Relaxed point defects in TiSi17N24 (Pm)

Each is one defect in a periodic cell, named by the atoms that it adds and removes. Nearby atoms may have rearranged, and its site needn't be the most stable one. Unless it was free, the lattice is the bulk crystal's, which may come from another functional.

One N vacancy (N71Si51Ti3, charge -3), loosely relaxed in r2SCAN:
125
Lattice="0 -8.7553 0 -6.6109 0 -11.4376 6.6739 0 -11.474" pbc="T T T"
N -0.145 -5.82 -20.492
N -0.155 -2.919 -20.473
N -0.144 -0.016 -20.486
Si -1.088 -7.295 -20.392
Si -1.119 -4.377 -20.432
Si -1.118 -1.459 -20.43
Ti 1.088 -8.499 -17.732
Ti 1.119 -6.062 -17.728
Ti 1.119 -2.927 -17.699
N 0.014 -4.417 -17.642
N 0.027 -1.429 -17.639
Si -1.355 -7.302 -17.462
Si -1.64 -4.39 -17.479
Si -1.63 -1.453 -17.477
N -2.117 -5.844 -16.668
N -2.159 -2.921 -16.671
N -2.118 -0.002 -16.666
N 2.367 -5.826 -16.199
N 2.317 -2.918 -16.17
N 2.355 -0.007 -16.206
Si 2.749 -7.297 -15.462
Si 2.786 -4.386 -15.442
Si 2.78 -1.446 -15.447
Si -2.698 -8.752 -15.07
Si -2.696 -5.846 -15.071
Si -2.713 -2.92 -15.053
N -2.176 -4.379 -14.253
N -2.177 -1.461 -14.251
N -2.176 -7.298 -14.248
N 2.053 -7.296 -13.842
N 2.057 -4.379 -13.842
N 2.056 -1.457 -13.844
Si 5.167 -7.296 -13.67
Si 5.173 -4.378 -13.661
Si 5.171 -1.457 -13.663
Si 1.582 -2.918 -13.052
Si 1.584 -8.753 -13.046
Si 1.584 -5.839 -13.046
Si -1.126 -7.297 -12.865
N -0.165 -5.837 -12.891
Si -1.126 -4.379 -12.867
N -0.165 -2.919 -12.896
Si -1.127 -1.459 -12.866
N -0.165 -0.002 -12.891
N 4.723 -8.754 -12.815
N 4.723 -5.837 -12.815
N 4.723 -2.918 -12.817
N -4.36 -5.837 -12.498
N -4.361 -2.918 -12.496
N -4.361 0 -12.497
Si -3.891 -7.296 -11.676
Si -3.889 -4.379 -11.677
Si -3.889 -1.458 -11.676
N -2.162 -7.296 -11.464
N -2.161 -4.377 -11.467
N 2.268 -2.917 -11.454
N -2.162 -1.46 -11.466
N 2.275 -8.752 -11.448
N 2.274 -5.84 -11.448
Si 4.001 -8.75 -11.23
Si 4.001 -5.841 -11.23
Si 3.99 -2.917 -11.241
N 4.498 -7.296 -10.415
N 4.482 -4.373 -10.429
N 4.483 -1.463 -10.428
N -4.693 -7.296 -10.152
Si 1.215 -8.751 -10.087
N 0.269 -7.297 -10.105
Si 1.214 -5.841 -10.088
N -4.681 -4.375 -10.148
N 0.27 -4.379 -10.104
Si 1.205 -2.917 -10.099
N -4.681 -1.46 -10.146
N 0.269 -1.456 -10.103
Si -1.451 -7.296 -9.877
Si -1.452 -4.378 -9.88
Si -1.453 -1.457 -9.878
Si -5.072 -8.751 -9.251
Si -5.072 -5.84 -9.254
Si -5.082 -2.918 -9.265
N -1.846 -5.835 -9.039
N -1.864 -2.918 -9.041
N -1.851 -0.001 -9.037
N 2.176 -8.749 -8.651
N 2.174 -5.844 -8.651
N 2.153 -2.918 -8.657
Si 2.662 -4.378 -7.858
Si 2.665 -1.458 -7.857
N -4.289 -8.749 -7.765
Si 2.714 -7.296 -7.829
N -4.28 -5.838 -7.772
N -4.312 -2.918 -7.763
N 4.365 -4.37 -7.676
N 4.369 -1.468 -7.673
N 4.418 -7.296 -7.636
Si -2.64 -8.752 -7.46
Si -2.633 -5.838 -7.462
Si -2.644 -2.918 -7.463
N -2.112 -7.295 -6.637
N -2.119 -4.373 -6.637
N -2.122 -1.462 -6.637
N 1.933 -7.296 -6.271
N 1.939 -4.377 -6.271
N 1.939 -1.46 -6.271
Si 1.518 -8.752 -5.417
Si 1.519 -5.84 -5.417
Si 1.515 -2.918 -5.414
Si -1.163 -7.296 -5.183
N -0.204 -5.835 -5.201
Si -1.158 -4.377 -5.191
N -0.204 -2.917 -5.205
Si -1.16 -1.459 -5.191
N -0.204 -0.001 -5.201
N -2.161 -7.297 -3.775
N 2.184 -5.835 -3.813
N -2.15 -4.367 -3.773
N 2.175 -2.919 -3.808
N -2.155 -1.466 -3.775
N 2.182 -0.002 -3.812
Si 1.174 -5.837 -2.417
Si 1.169 -2.918 -2.411
Si 1.173 0 -2.417
N 0.23 -7.295 -2.347
N 0.231 -4.378 -2.34
N 0.229 -1.459 -2.341

One N vacancy (N71Si51Ti3, charge +1), loosely relaxed in r2SCAN:
125
Lattice="0 -8.7553 0 -6.6109 0 -11.4376 6.6739 0 -11.474" pbc="T T T"
Si -1.119 -7.295 -20.45
N -0.142 -8.748 -20.388
N -0.141 -5.843 -20.389
Si -1.124 -4.374 -20.433
N -0.145 -2.919 -20.443
Si -1.123 -1.463 -20.433
Ti 1.078 -8.697 -17.751
Ti 1.078 -5.9 -17.753
Ti 1.224 -2.918 -17.768
N 0.075 -4.383 -17.716
N 0.073 -1.456 -17.716
Si -1.536 -7.296 -17.481
Si -1.627 -4.367 -17.485
Si -1.629 -1.47 -17.484
N -1.976 -8.747 -16.627
N -1.977 -5.845 -16.627
N -2.056 -2.919 -16.638
N 2.222 -8.745 -16.233
N 2.223 -5.846 -16.234
N 2.3 -2.918 -16.21
Si 2.765 -7.295 -15.438
Si 2.76 -4.383 -15.43
Si 2.759 -1.454 -15.43
Si -2.682 -8.75 -15.024
Si -2.682 -5.842 -15.024
Si -2.702 -2.919 -15.024
N -2.157 -7.296 -14.234
N -2.164 -4.377 -14.24
N -2.164 -1.46 -14.24
N 2.04 -7.296 -13.864
N 2.036 -4.381 -13.86
N 2.035 -1.455 -13.86
Si 5.171 -7.296 -13.678
Si 5.17 -4.381 -13.677
Si 5.17 -1.456 -13.677
Si 1.574 -8.753 -13.036
Si 1.574 -5.839 -13.036
Si 1.576 -2.918 -13.039
N -0.163 -5.838 -12.875
N -0.162 -2.918 -12.875
N -0.163 0 -12.875
N 4.715 -8.753 -12.838
Si -1.118 -7.296 -12.835
N 4.715 -5.839 -12.838
Si -1.118 -4.378 -12.844
N 4.715 -2.918 -12.842
Si -1.119 -1.459 -12.844
N -4.38 -8.752 -12.49
N -4.38 -5.84 -12.491
N -4.38 -2.918 -12.488
Si -3.888 -7.296 -11.682
Si -3.887 -4.381 -11.687
Si -3.887 -1.456 -11.687
N -2.169 -7.296 -11.45
N 2.277 -5.842 -11.451
N -2.167 -4.379 -11.458
N 2.279 -2.918 -11.453
N -2.167 -1.458 -11.457
N 2.277 -8.75 -11.45
Si 4 -5.837 -11.254
Si 4.005 -2.918 -11.253
Si 4 0 -11.254
N 4.518 -7.296 -10.44
N 4.518 -4.381 -10.439
N 4.518 -1.455 -10.439
Si 1.213 -8.75 -10.086
N -4.673 -7.297 -10.113
N 0.26 -7.296 -10.075
Si 1.214 -5.841 -10.087
N -4.682 -4.384 -10.133
N 0.269 -4.384 -10.086
Si 1.208 -2.918 -10.093
N -4.683 -1.452 -10.133
N 0.269 -1.452 -10.086
Si -1.463 -7.297 -9.868
Si -1.453 -4.38 -9.879
Si -1.453 -1.456 -9.878
Si -5.089 -5.833 -9.272
Si -5.093 -2.918 -9.295
Si -5.089 -0.004 -9.271
N -1.9 -5.835 -9.028
N -1.855 -2.918 -9.036
N -1.901 -0.002 -9.027
N 2.198 -8.749 -8.655
N 2.198 -5.842 -8.655
N 2.175 -2.918 -8.656
Si 2.663 -4.376 -7.856
Si 2.663 -1.46 -7.855
Si 2.687 -7.295 -7.84
N -4.288 -2.918 -7.779
N -4.35 -8.748 -7.703
N -4.348 -5.842 -7.705
N 4.383 -4.373 -7.658
N 4.384 -1.463 -7.658
N 4.429 -7.296 -7.646
Si -2.594 -2.918 -7.472
Si -2.624 -5.835 -7.449
Si -2.625 -0.002 -7.448
N -2.168 -7.296 -6.618
N -2.157 -4.377 -6.625
N -2.158 -1.459 -6.624
N 1.983 -7.296 -6.254
N 1.984 -4.378 -6.252
N 1.984 -1.458 -6.252
Si 1.526 -8.753 -5.414
Si 1.526 -5.838 -5.415
Si 1.524 -2.918 -5.409
N -0.202 -8.754 -5.229
Si -1.153 -7.296 -5.196
N -0.202 -5.838 -5.229
Si -1.155 -4.379 -5.196
N -0.207 -2.918 -5.228
Si -1.156 -1.457 -5.195
N -2.189 -7.296 -3.802
N 2.213 -5.836 -3.822
N -2.188 -4.394 -3.8
N 2.195 -2.918 -3.81
N -2.189 -1.442 -3.799
N 2.213 -0.001 -3.822
N 0.225 -7.296 -2.392
Si 1.174 -5.837 -2.433
N 0.224 -4.38 -2.383
Si 1.165 -2.918 -2.423
N 0.223 -1.457 -2.382
Si 1.174 0 -2.432

One N vacancy (N71Si51Ti3, charge -2, atomic moments summing to 0.7 μB), loosely relaxed in r2SCAN:
125
Lattice="0 -8.7553 0 -6.6109 0 -11.4376 6.6739 0 -11.474" pbc="T T T"
N -0.144 -5.836 -20.461
N -0.152 -2.918 -20.459
N -0.144 -0.001 -20.461
Si -1.111 -7.296 -20.432
Si -1.118 -4.379 -20.425
Si -1.118 -1.457 -20.425
Ti 1.13 -8.545 -17.715
Ti 1.132 -6.046 -17.714
Ti 1.126 -2.919 -17.709
N 0.033 -4.411 -17.63
N 0.034 -1.427 -17.63
Si -1.416 -7.297 -17.491
Si -1.631 -4.384 -17.473
Si -1.631 -1.454 -17.473
N -2.087 -8.745 -16.657
N -2.087 -5.848 -16.658
N -2.148 -2.919 -16.665
N 2.343 -5.826 -16.198
N 2.314 -2.918 -16.181
N 2.342 -0.01 -16.198
Si 2.761 -7.296 -15.453
Si 2.784 -4.38 -15.437
Si 2.783 -1.456 -15.437
Si -2.696 -8.748 -15.062
Si -2.696 -5.844 -15.062
Si -2.715 -2.918 -15.048
N -2.175 -4.378 -14.251
N -2.176 -1.459 -14.251
N -2.174 -7.296 -14.245
N 2.049 -7.296 -13.849
N 2.054 -4.378 -13.846
N 2.054 -1.458 -13.846
Si 5.17 -7.296 -13.672
Si 5.175 -4.378 -13.665
Si 5.175 -1.459 -13.665
Si 1.58 -8.754 -13.045
Si 1.58 -5.838 -13.045
Si 1.581 -2.918 -13.046
Si -1.125 -7.296 -12.86
N -0.165 -5.836 -12.89
Si -1.126 -4.378 -12.863
N -0.164 -2.918 -12.891
Si -1.126 -1.459 -12.863
N -0.165 -0.001 -12.89
N 4.72 -5.836 -12.824
N 4.722 -2.918 -12.821
N 4.72 0 -12.824
N -4.365 -5.836 -12.496
N -4.366 -2.918 -12.493
N -4.365 0 -12.496
Si -3.89 -7.296 -11.68
Si -3.89 -4.379 -11.678
Si -3.89 -1.458 -11.678
N -2.164 -7.296 -11.464
N 2.273 -5.838 -11.45
N -2.164 -4.377 -11.466
N 2.273 -2.918 -11.451
N -2.164 -1.46 -11.466
N 2.273 -8.754 -11.45
Si 3.997 -5.837 -11.242
Si 3.997 -2.918 -11.24
Si 3.998 0.001 -11.242
N 4.499 -7.296 -10.434
N 4.495 -4.378 -10.429
N 4.495 -1.459 -10.429
Si 1.212 -8.752 -10.089
N -4.689 -7.296 -10.149
N 0.267 -7.296 -10.099
Si 1.212 -5.839 -10.089
N -4.682 -4.378 -10.141
N 0.267 -4.379 -10.098
Si 1.206 -2.918 -10.095
N -4.682 -1.459 -10.142
N 0.267 -1.457 -10.098
Si -1.455 -7.296 -9.878
Si -1.455 -4.378 -9.88
Si -1.455 -1.459 -9.88
Si -5.074 -8.753 -9.261
Si -5.074 -5.839 -9.26
Si -5.083 -2.918 -9.266
N -1.861 -5.836 -9.039
N -1.869 -2.918 -9.04
N -1.862 -0.001 -9.039
N 2.178 -8.75 -8.655
N 2.178 -5.841 -8.655
N 2.163 -2.918 -8.657
Si 2.665 -4.378 -7.857
Si 2.665 -1.458 -7.856
N -4.298 -8.743 -7.759
Si 2.699 -7.296 -7.837
N -4.297 -5.848 -7.759
N -4.313 -2.918 -7.758
N 4.41 -7.296 -7.659
N 4.373 -4.373 -7.666
N 4.373 -1.464 -7.666
Si -2.634 -8.753 -7.462
Si -2.633 -5.838 -7.462
Si -2.639 -2.918 -7.464
N -2.122 -7.296 -6.636
N -2.131 -4.376 -6.636
N -2.131 -1.461 -6.636
N 1.941 -7.296 -6.271
N 1.949 -4.378 -6.268
N 1.949 -1.458 -6.268
Si 1.518 -8.752 -5.419
Si 1.518 -5.84 -5.419
Si 1.518 -2.918 -5.415
Si -1.16 -7.296 -5.189
N -0.204 -5.835 -5.209
Si -1.158 -4.377 -5.195
N -0.204 -2.918 -5.216
Si -1.158 -1.459 -5.195
N -0.204 -0.001 -5.209
N -2.163 -7.296 -3.781
N 2.188 -5.835 -3.817
N -2.156 -4.371 -3.779
N 2.175 -2.918 -3.809
N -2.157 -1.466 -3.779
N 2.188 -0.001 -3.817
N 0.23 -7.296 -2.357
Si 1.175 -5.837 -2.421
Si 1.168 -2.918 -2.413
Si 1.174 0 -2.421
N 0.23 -4.378 -2.349
N 0.23 -1.458 -2.349

One Ti vacancy (N72Si51Ti2, charge -4), loosely relaxed in r2SCAN:
125
Lattice="0 -8.7553 0 -6.6109 0 -11.4376 6.6739 0 -11.474" pbc="T T T"
N -0.16 -5.832 -20.502
N -0.16 -2.921 -20.502
N -0.176 0.001 -20.543
Si -1.111 -7.306 -20.417
Si -1.113 -4.377 -20.442
Si -1.111 -1.448 -20.417
N 0.047 -7.303 -17.733
Ti 1.172 -5.981 -17.715
Ti 1.172 -2.779 -17.715
N 0.048 -1.455 -17.731
N 0.117 -4.38 -17.619
Si -1.566 -7.305 -17.493
Si -1.555 -4.378 -17.473
Si -1.566 -1.449 -17.493
N -2.118 -5.833 -16.67
N -2.117 -2.922 -16.67
N -2.127 0 -16.672
N 2.364 -8.754 -16.175
N 2.333 -5.847 -16.152
N 2.333 -2.907 -16.152
Si 2.766 -7.353 -15.449
Si 2.774 -4.377 -15.429
Si 2.766 -1.401 -15.45
Si -2.7 -5.837 -15.067
Si -2.7 -2.917 -15.068
Si -2.7 0 -15.068
N -2.172 -7.295 -14.256
N -2.17 -4.377 -14.258
N -2.172 -1.459 -14.256
N 2.064 -7.29 -13.817
N 2.053 -4.377 -13.828
N 2.063 -1.464 -13.817
Si 5.174 -7.293 -13.663
Si 5.173 -4.377 -13.661
Si 5.174 -1.461 -13.663
Si 1.582 -5.84 -13.042
Si 1.582 -2.914 -13.042
Si 1.586 0.001 -13.05
Si -1.129 -7.297 -12.859
N -0.169 -5.835 -12.892
Si -1.127 -4.377 -12.864
N -0.169 -2.919 -12.892
Si -1.129 -1.458 -12.859
N -0.169 0.001 -12.888
N 4.732 -5.833 -12.804
N 4.732 -2.921 -12.804
N 4.732 0.001 -12.808
N -4.345 -5.835 -12.51
N -4.345 -2.919 -12.51
N -4.343 0.001 -12.51
Si -3.896 -7.298 -11.67
Si -3.889 -4.377 -11.683
Si -3.896 -1.456 -11.67
N -2.165 -7.296 -11.46
N -2.163 -4.377 -11.468
N -2.165 -1.459 -11.46
N 2.266 -5.828 -11.444
N 2.266 -2.926 -11.444
N 2.269 0.001 -11.445
Si 3.994 -8.754 -11.23
Si 3.988 -5.838 -11.232
Si 3.988 -2.916 -11.232
N 4.465 -7.29 -10.418
N 4.466 -4.377 -10.419
N 4.465 -1.463 -10.418
N -4.719 -7.292 -10.173
N -4.698 -4.377 -10.167
N -4.719 -1.462 -10.173
Si 1.203 -8.754 -10.098
N 0.269 -7.29 -10.113
Si 1.206 -5.834 -10.092
N 0.264 -4.377 -10.105
Si 1.206 -2.92 -10.092
N 0.269 -1.464 -10.113
Si -1.454 -7.306 -9.866
Si -1.456 -4.377 -9.879
Si -1.453 -1.448 -9.866
Si -5.087 -5.845 -9.281
Si -5.087 -2.909 -9.281
Si -5.082 0.001 -9.203
N -1.852 -5.835 -9.041
N -1.852 -2.919 -9.041
N -1.814 0.001 -9.017
N 2.157 -5.831 -8.647
N 2.158 -2.923 -8.647
N 2.14 0.001 -8.648
Si 2.663 -7.297 -7.852
Si 2.664 -1.457 -7.852
N -4.299 -8.753 -7.79
N -4.298 -5.821 -7.794
Si 2.687 -4.377 -7.846
N -4.298 -2.932 -7.794
N 4.359 -7.297 -7.669
N 4.399 -4.377 -7.658
N 4.36 -1.457 -7.669
Si -2.643 -5.844 -7.467
Si -2.643 -2.91 -7.467
Si -2.722 -8.754 -7.442
N -2.121 -7.286 -6.635
N -2.132 -4.377 -6.637
N -2.122 -1.467 -6.635
N 1.932 -7.295 -6.269
N 1.947 -4.377 -6.268
N 1.932 -1.459 -6.269
Si 1.511 -5.836 -5.418
Si 1.511 -2.918 -5.418
Si 1.504 0.001 -5.415
Si -1.176 -7.294 -5.189
N -0.205 -5.832 -5.208
Si -1.168 -4.377 -5.192
N -0.205 -2.922 -5.208
Si -1.176 -1.46 -5.189
N -0.211 0.001 -5.202
N -2.142 -7.268 -3.762
N 2.183 -5.837 -3.815
N -2.156 -4.377 -3.769
N 2.183 -2.918 -3.815
N -2.142 -1.485 -3.762
N 2.181 0.001 -3.814
Si 1.177 -5.838 -2.415
Si 1.177 -2.916 -2.415
Si 1.177 0.001 -2.412
N 0.239 -7.295 -2.334
N 0.235 -4.377 -2.343
N 0.239 -1.459 -2.335

One Ti vacancy (N72Si51Ti2, charge -3, atomic moments summing to 0.7 μB), loosely relaxed in r2SCAN:
125
Lattice="0 -8.7553 0 -6.6109 0 -11.4376 6.6739 0 -11.474" pbc="T T T"
N -0.16 -5.834 -20.497
N -0.16 -2.92 -20.497
N -0.18 0 -20.531
Si -1.125 -7.3 -20.419
Si -1.12 -4.377 -20.439
Si -1.125 -1.454 -20.42
N 0.054 -7.303 -17.703
Ti 1.163 -5.968 -17.693
Ti 1.163 -2.787 -17.693
N 0.055 -1.451 -17.701
N 0.105 -4.377 -17.627
Si -1.567 -7.307 -17.486
Si -1.568 -4.377 -17.472
Si -1.567 -1.447 -17.486
N -2.115 -5.834 -16.667
N -2.115 -2.92 -16.668
N -2.128 0.001 -16.669
N 2.38 0.001 -16.191
N 2.338 -5.847 -16.15
N 2.338 -2.907 -16.15
Si 2.765 -7.353 -15.448
Si 2.776 -4.377 -15.425
Si 2.765 -1.401 -15.448
Si -2.704 -5.837 -15.066
Si -2.704 -2.918 -15.066
Si -2.704 0.001 -15.067
N -2.179 -7.295 -14.253
N -2.177 -4.377 -14.254
N -2.179 -1.459 -14.253
N 2.057 -7.293 -13.822
N 2.052 -4.377 -13.828
N 2.058 -1.461 -13.822
Si 5.172 -7.293 -13.661
Si 5.171 -4.377 -13.661
Si 5.172 -1.461 -13.661
Si 1.581 -5.841 -13.044
Si 1.581 -2.913 -13.044
Si 1.582 0.001 -13.049
Si -1.128 -7.296 -12.865
N -0.171 -5.835 -12.892
Si -1.127 -4.377 -12.866
N -0.171 -2.919 -12.892
Si -1.127 -1.458 -12.865
N -0.172 0.001 -12.888
N 4.729 -5.833 -12.807
N 4.729 -2.921 -12.807
N 4.729 0.001 -12.81
N -4.356 -5.835 -12.498
N -4.356 -2.92 -12.498
N -4.352 0.001 -12.505
Si -3.888 -7.298 -11.681
Si -3.887 -4.377 -11.678
Si -3.888 -1.456 -11.681
N -2.164 -7.297 -11.462
N -2.163 -4.377 -11.466
N -2.164 -1.458 -11.462
N 2.267 -5.831 -11.445
N 2.267 -2.923 -11.445
N 2.269 0.001 -11.446
Si 3.988 -5.837 -11.235
Si 3.988 -2.917 -11.235
Si 3.992 0.001 -11.234
N 4.47 -7.292 -10.42
N 4.471 -4.377 -10.421
N 4.47 -1.462 -10.42
N -4.71 -7.3 -10.167
N -4.71 -1.454 -10.167
N 0.27 -7.292 -10.105
Si 1.21 -5.834 -10.092
N -4.684 -4.377 -10.145
N 0.267 -4.377 -10.102
Si 1.21 -2.92 -10.092
N 0.27 -1.462 -10.105
Si 1.208 0.001 -10.096
Si -1.447 -7.302 -9.876
Si -1.449 -4.377 -9.883
Si -1.447 -1.452 -9.876
Si -5.098 -5.847 -9.286
Si -5.098 -2.907 -9.286
Si -5.126 0 -9.271
N -1.853 -5.835 -9.043
N -1.853 -2.919 -9.043
N -1.825 0.001 -9.022
N 2.163 -5.832 -8.65
N 2.163 -2.922 -8.65
N 2.149 0.001 -8.649
Si 2.665 -7.297 -7.85
Si 2.665 -1.457 -7.85
N -4.295 -8.753 -7.797
N -4.293 -5.905 -7.798
Si 2.682 -4.377 -7.848
N -4.293 -2.847 -7.798
N 4.363 -7.298 -7.666
N 4.395 -4.377 -7.659
N 4.364 -1.457 -7.666
Si -2.629 -5.846 -7.471
Si -2.629 -2.908 -7.471
Si -2.64 0.001 -7.439
N -2.125 -7.29 -6.635
N -2.149 -4.377 -6.642
N -2.125 -1.464 -6.635
N 1.937 -7.295 -6.267
N 1.95 -4.377 -6.267
N 1.937 -1.459 -6.267
Si 1.512 -5.836 -5.419
Si 1.512 -2.919 -5.419
Si 1.509 0.001 -5.416
Si -1.17 -7.294 -5.177
N -0.208 -5.832 -5.221
Si -1.17 -4.377 -5.193
N -0.208 -2.922 -5.222
Si -1.17 -1.46 -5.177
N -0.211 0.001 -5.211
N -2.141 -7.269 -3.763
N 2.179 -5.837 -3.814
N -2.153 -4.377 -3.773
N 2.179 -2.918 -3.814
N -2.141 -1.485 -3.763
N 2.178 0.001 -3.813
Si 1.173 -5.837 -2.415
Si 1.172 -2.917 -2.415
Si 1.172 0.001 -2.414
N 0.236 -7.295 -2.337
N 0.232 -4.377 -2.346
N 0.236 -1.459 -2.337

One Si vacancy (N72Si50Ti3, charge -4), loosely relaxed in r2SCAN:
125
Lattice="0 -8.7553 0 -6.6109 0 -11.4376 6.6739 0 -11.474" pbc="T T T"
Si -1.131 -7.31 -20.4
N -0.162 -5.846 -20.437
Si -1.088 -4.379 -20.429
N -0.163 -2.91 -20.436
Si -1.135 -1.448 -20.401
N -0.296 -0.003 -20.228
Ti 0.864 -0.008 -18.524
N 0.011 -7.256 -17.666
Ti 1.214 -5.889 -17.718
Ti 1.207 -2.891 -17.713
N 0.015 -1.519 -17.655
N 0.084 -4.391 -17.596
Si -1.659 -7.286 -17.482
Si -1.609 -4.383 -17.47
Si -1.656 -1.48 -17.479
N -2.126 -5.829 -16.651
N -2.126 -2.937 -16.651
N -2.133 -0.005 -16.671
N 2.337 -5.84 -16.17
N 2.336 -2.921 -16.169
N 2.268 -0.003 -16.207
Si 2.759 -7.359 -15.458
Si 2.758 -1.402 -15.458
Si 2.797 -4.38 -15.411
Si -2.707 -5.837 -15.032
Si -2.708 -2.924 -15.032
Si -2.705 -0.003 -15.044
N -2.142 -7.299 -14.274
N -2.145 -4.38 -14.258
N -2.142 -1.462 -14.274
N 2.073 -7.292 -13.834
N 2.066 -4.379 -13.836
N 2.073 -1.466 -13.834
Si 5.178 -7.296 -13.664
Si 5.188 -4.378 -13.654
Si 5.178 -1.459 -13.665
Si 1.595 -0.001 -13.051
Si 1.591 -5.842 -13.043
Si 1.59 -2.916 -13.043
Si -1.112 -7.302 -12.864
N -0.152 -5.835 -12.905
N -0.153 -2.923 -12.905
Si -1.112 -1.456 -12.864
N -0.144 -0.001 -12.924
N 4.729 -5.835 -12.813
Si -1.126 -4.379 -12.844
N 4.729 -2.921 -12.814
N 4.721 0 -12.817
N -4.309 -5.821 -12.553
N -4.308 -2.931 -12.554
N -4.321 -8.754 -12.513
Si -3.915 -4.376 -11.656
Si -3.896 -7.287 -11.626
Si -3.897 -1.465 -11.626
N -2.13 -7.302 -11.49
N -2.164 -4.377 -11.456
N -2.131 -1.452 -11.49
N 2.279 -5.833 -11.449
N 2.279 -2.923 -11.449
N 2.276 0 -11.449
Si 4.003 -5.839 -11.231
Si 4.002 -2.918 -11.232
Si 4.001 0 -11.23
N 4.483 -7.296 -10.42
N 4.487 -4.378 -10.419
N 4.481 -1.46 -10.42
N -4.547 -1.574 -10.151
N 0.266 -7.29 -10.125
N -4.541 -7.173 -10.15
Si 1.198 -5.836 -10.105
N -4.728 -4.374 -10.137
N 0.267 -4.377 -10.136
Si 1.199 -2.918 -10.105
N 0.266 -1.464 -10.125
Si 1.191 0 -10.105
Si -1.479 -7.299 -9.896
Si -1.454 -4.376 -9.882
Si -1.479 -1.454 -9.895
Si -5.062 -5.886 -9.313
Si -5.065 -2.863 -9.314
N -1.79 -8.754 -9.017
N -1.827 -5.829 -9.027
N -1.83 -2.923 -9.027
N 2.138 -5.828 -8.652
N 2.139 -2.926 -8.652
N 2.133 0 -8.648
Si 2.675 -4.377 -7.855
Si 2.628 -7.29 -7.849
Si 2.629 -1.464 -7.848
N -4.297 -5.792 -7.744
N 4.389 -4.379 -7.655
N -4.302 -2.933 -7.742
N -4.182 -8.721 -7.591
N 4.313 -7.242 -7.642
N 4.313 -1.517 -7.64
Si -2.614 -5.835 -7.47
Si -2.617 -2.91 -7.469
Si -2.556 -8.748 -7.445
N -2.052 -7.266 -6.638
N -2.12 -4.372 -6.625
N -2.059 -1.478 -6.638
N 1.918 -7.297 -6.259
N 1.948 -4.377 -6.267
N 1.918 -1.456 -6.259
Si 1.505 -8.754 -5.396
Si 1.516 -5.832 -5.407
Si 1.515 -2.921 -5.408
N -0.206 -8.753 -5.181
Si -1.15 -7.286 -5.173
N -0.196 -5.824 -5.181
Si -1.154 -4.375 -5.184
N -0.197 -2.925 -5.183
Si -1.152 -1.462 -5.174
N -2.162 -7.29 -3.773
N 2.188 -5.837 -3.817
N -2.151 -4.378 -3.768
N 2.187 -2.918 -3.817
N -2.163 -1.466 -3.774
N 2.185 0 -3.805
Si 1.191 -8.754 -2.379
Si 1.188 -5.835 -2.403
N 0.234 -4.377 -2.351
Si 1.188 -2.918 -2.403
N 0.233 -7.294 -2.349
N 0.233 -1.46 -2.349
